Relaxed structures from a DFT study of gaseous Hacnac; name: 4-methylamino-3-penten-2-one

They can include metastable forms and fragments. An ion may have rearranged or come apart. Learned potentials proposed many of the starting structures.

The neutral form of the molecule with SMILES C/C(NC)=C/C(C)=O (6 C, 11 H, 1 N and 1 O atoms, singlet), relaxed in ωB97X-D3(BJ):
19
pbc="F F F"
C -1.806 -0.981 -0.637
C -0.601 -0.222 -0.15
N -0.813 0.968 0.434
C -2.108 1.579 0.641
C 0.675 -0.737 -0.303
C 1.853 -0.038 0.146
C 3.206 -0.679 -0.106
O 1.816 1.071 0.708
H -1.507 -1.932 -1.093
H -2.362 -0.392 -1.384
H -2.496 -1.192 0.195
H 0.043 1.431 0.742
H -2.759 0.966 1.286
H -2.637 1.763 -0.309
H -1.959 2.548 1.136
H 0.786 -1.709 -0.785
H 3.843 -0.544 0.78
H 3.692 -0.155 -0.945
H 3.132 -1.747 -0.356

The cation of the molecule with SMILES C/C(NC)=C/C(C)=O (6 C, 11 H, 1 N and 1 O atoms, charge +1, doublet), relaxed in ωB97X-D3(BJ):
19
pbc="F F F"
C -1.824 -0.95 -0.731
C -0.651 -0.203 -0.182
N -0.827 0.925 0.458
C -2.114 1.562 0.709
C 0.689 -0.697 -0.341
C 1.905 -0.008 0.176
C 3.229 -0.664 -0.074
O 1.786 1.053 0.777
H -1.51 -1.872 -1.235
H -2.372 -0.322 -1.452
H -2.524 -1.21 0.08
H 0.046 1.363 0.797
H -2.755 0.895 1.305
H -2.615 1.788 -0.244
H -1.94 2.493 1.261
H 0.812 -1.642 -0.879
H 4.034 -0.055 0.356
H 3.39 -0.787 -1.157
H 3.241 -1.67 0.376

The anion of the molecule with SMILES C/C(NC)=C/C(C)=O (6 C, 11 H, 1 N and 1 O atoms, charge -1, doublet), relaxed in ωB97X-D3(BJ):
19
pbc="F F F"
C -1.442 -1.582 -0.729
C -0.613 -0.453 -0.188
N -1.323 0.703 0.245
C -2.067 1.411 -0.783
C 0.742 -0.616 0.174
C 1.567 0.354 0.788
C 3.023 -0.005 1.074
O 1.197 1.544 1.118
H -0.807 -2.455 -0.951
H -1.981 -1.329 -1.665
H -2.221 -1.902 -0.001
H -0.627 1.32 0.674
H -2.907 0.799 -1.157
H -1.446 1.696 -1.662
H -2.5 2.332 -0.356
H 1.196 -1.59 -0.048
H 3.236 0.111 2.153
H 3.693 0.697 0.542
H 3.281 -1.035 0.772

The neutral form of the molecule with SMILES CN/C(C)=C\[C]=O (5 C, 8 H, 1 N and 1 O atoms, doublet), relaxed in ωB97X-D3(BJ):
15
pbc="F F F"
C -0.739 -1.566 -0.81
N -0.765 -0.193 -0.352
C 0.256 0.447 0.247
C 1.528 -0.331 0.45
C 0.155 1.762 0.662
C -1.049 2.516 0.48
O -2.101 2.193 -0.018
H 0.036 -1.732 -1.576
H -1.713 -1.8 -1.261
H -0.569 -2.276 0.016
H -1.611 0.35 -0.476
H 2.284 0.29 0.944
H 1.345 -1.223 1.07
H 1.931 -0.676 -0.515
H 1.011 2.238 1.141

The cation of the molecule with SMILES CN/C(C)=C\[C]=O (5 C, 8 H, 1 N and 1 O atoms, charge +1, singlet), relaxed in ωB97X-D3(BJ):
15
pbc="F F F"
C 0.636 -0.827 1.877
N 0.891 0.066 0.743
C 0.095 0.241 -0.283
C -1.192 -0.523 -0.331
C 0.479 1.147 -1.311
C -0.31 1.365 -2.388
O -0.957 1.566 -3.302
H 1.488 -0.76 2.563
H -0.275 -0.522 2.412
H 0.535 -1.866 1.535
H 1.757 0.589 0.764
H -1.781 -0.295 -1.228
H -1.801 -0.287 0.555
H -0.985 -1.604 -0.316
H 1.417 1.71 -1.289

The anion of the molecule with SMILES CN/C(C)=C\[C]=O (5 C, 8 H, 1 N and 1 O atoms, charge -1, singlet), relaxed in ωB97X-D3(BJ):
15
pbc="F F F"
C -0.757 -1.437 -0.901
N -0.892 -0.389 0.09
C 0.24 0.372 0.416
C 1.521 -0.402 0.633
C 0.158 1.723 0.543
C -0.985 2.621 0.05
O -2.064 2.001 -0.172
H -0.341 -1.087 -1.871
H -1.751 -1.869 -1.102
H -0.113 -2.257 -0.538
H -1.649 0.287 -0.102
H 2.294 0.258 1.053
H 1.36 -1.247 1.326
H 1.915 -0.821 -0.311
H 1.061 2.248 0.883

The neutral form of the molecule with SMILES CC(=O)/C=C(/C)[NH] (5 C, 8 H, 1 N and 1 O atoms, doublet), relaxed in ωB97X-D3(BJ):
15
pbc="F F F"
C -2.352 -0.618 -0.976
C -1.228 -0.062 -0.123
O -1.458 0.62 0.87
C 0.134 -0.383 -0.555
C 1.363 0.026 0.079
C 1.368 0.878 1.325
N 2.441 -0.398 -0.511
H -3.32 -0.313 -0.558
H -2.293 -1.718 -1.012
H -2.262 -0.252 -2.011
H 0.264 -0.998 -1.451
H 2.403 1.076 1.642
H 0.85 1.831 1.149
H 0.823 0.381 2.14
H 3.269 -0.07 -0.009

The cation of the molecule with SMILES CC(=O)/C=C(/C)[NH] (5 C, 8 H, 1 N and 1 O atoms, charge +1, singlet), relaxed in ωB97X-D3(BJ):
15
pbc="F F F"
C -2.332 -0.595 -0.711
C -1.209 -0.433 0.263
O -1.304 -0.102 1.419
C 0.214 -0.713 -0.253
C 1.277 0.219 0.208
C 1.919 1.531 0.182
N 1.221 -0.874 0.816
H -3.275 -0.27 -0.256
H -2.408 -1.655 -1.005
H -2.131 -0.017 -1.629
H 0.371 -1.3 -1.165
H 2.773 1.576 0.87
H 2.222 1.772 -0.849
H 1.154 2.269 0.48
H 1.509 -1.409 1.63

The anion of the molecule with SMILES CC(=O)/C=C(/C)[NH] (5 C, 8 H, 1 N and 1 O atoms, charge -1, singlet), relaxed in ωB97X-D3(BJ):
15
pbc="F F F"
C 2.21 -0.168 -1.333
C 1.17 -0.616 -0.295
O 1.442 -1.67 0.344
C 0.018 0.177 -0.149
C -1.057 -0.106 0.78
C -2.211 0.889 0.778
N -1.147 -1.1 1.604
H 1.928 0.759 -1.859
H 2.349 -0.974 -2.073
H 3.179 -0.016 -0.829
H -0.078 1.07 -0.776
H -1.853 1.902 1.03
H -2.968 0.578 1.513
H -2.676 0.946 -0.222
H -0.306 -1.671 1.487

The neutral form of the molecule with SMILES [CH2]/C(=C/C(C)=O)NC (6 C, 10 H, 1 N and 1 O atoms, doublet), relaxed in ωB97X-D3(BJ):
18
pbc="F F F"
C -1.3 -0.606 1.637
C -0.6 -0.203 0.488
C 0.806 -0.079 0.583
C 1.675 0.325 -0.504
C 3.161 0.402 -0.205
O 1.253 0.601 -1.634
N -1.24 0.061 -0.685
C -2.666 -0.046 -0.858
H -0.748 -0.807 2.556
H -2.384 -0.727 1.65
H 1.262 -0.306 1.548
H 3.534 -0.575 0.141
H 3.35 1.13 0.6
H 3.705 0.705 -1.109
H -0.642 0.341 -1.45
H -2.917 0.221 -1.893
H -3.218 0.638 -0.188
H -3.031 -1.073 -0.675

The cation of the molecule with SMILES [CH2]/C(=C/C(C)=O)NC (6 C, 10 H, 1 N and 1 O atoms, charge +1, singlet), relaxed in ωB97X-D3(BJ):
18
pbc="F F F"
C -0.639 1.33 0.174
C -0.744 -0.021 -0.318
C 0.554 0.61 -0.508
C 1.664 0.108 0.424
C 3.072 0.455 0.044
O 1.339 -0.512 1.408
N -1.426 -1.087 -0.395
C -2.799 -1.254 0.109
H -0.596 1.447 1.266
H -1.138 2.134 -0.38
H 0.823 0.946 -1.516
H 3.767 0.091 0.811
H 3.17 1.547 -0.07
H 3.318 0.002 -0.93
H -0.982 -1.904 -0.81
H -3.445 -1.576 -0.72
H -2.792 -2.021 0.896
H -3.146 -0.297 0.515

The anion of the molecule with SMILES [CH2]/C(=C/C(C)=O)NC (6 C, 10 H, 1 N and 1 O atoms, charge -1, singlet), relaxed in ωB97X-D3(BJ):
18
pbc="F F F"
C -1.914 -0.804 0.859
C -0.812 -0.247 0.25
C 0.492 -0.135 0.9
C 1.65 0.347 0.293
C 2.931 0.371 1.132
O 1.774 0.779 -0.906
N -0.86 0.253 -1.031
C -1.997 0.096 -1.881
H -2.887 -0.873 0.367
H -1.831 -1.183 1.881
H 0.547 -0.48 1.935
H 2.786 -0.007 2.157
H 3.313 1.405 1.18
H 3.703 -0.237 0.629
H 0.05 0.547 -1.392
H -1.768 0.511 -2.875
H -2.889 0.626 -1.489
H -2.29 -0.969 -2.008

The neutral form of the molecule with SMILES [CH]=C(C)NC (4 C, 8 H and 1 N atoms, doublet), relaxed in ωB97X-D3(BJ):
13
pbc="F F F"
C 0.016 -0.475 1.54
C -0.38 -0.189 0.304
C -1.842 -0.191 -0.093
N 0.499 0.087 -0.746
C 1.892 0.319 -0.42
H -0.464 -0.792 2.464
H -2.485 -0.441 0.762
H -2.141 0.801 -0.47
H -2.015 -0.927 -0.894
H 0.119 0.713 -1.439
H 2.032 1.14 0.309
H 2.32 -0.595 0.022
H 2.45 0.551 -1.339

The cation of the molecule with SMILES [CH]=C(C)NC (4 C, 8 H and 1 N atoms, charge +1, singlet), relaxed in ωB97X-D3(BJ):
13
pbc="F F F"
C 0.637 -0.555 0.854
C -0.364 -0.062 -0.16
C -1.708 -0.473 -0.594
N 0.387 0.913 -0.562
C 1.521 0.623 0.354
H 0.29 -0.493 1.897
H -2.384 -0.457 0.277
H -2.105 0.173 -1.389
H -1.666 -1.518 -0.944
H 0.231 1.625 -1.271
H 1.702 1.437 1.069
H 1.02 -1.567 0.654
H 2.439 0.353 -0.184

The anion of the molecule with SMILES [CH]=C(C)NC (4 C, 8 H and 1 N atoms, charge -1, singlet), relaxed in ωB97X-D3(BJ):
13
pbc="F F F"
C 0.782 0.066 1.909
C 0.1 0.267 0.762
C -1.404 0.249 0.528
N 0.825 0.624 -0.462
C 0.824 -0.428 -1.47
H 0.055 -0.13 2.734
H -1.934 0.054 1.474
H -1.759 1.215 0.118
H -1.721 -0.532 -0.193
H 1.777 0.744 -0.128
H 1.136 -1.419 -1.068
H -0.184 -0.549 -1.903
H 1.503 -0.161 -2.301
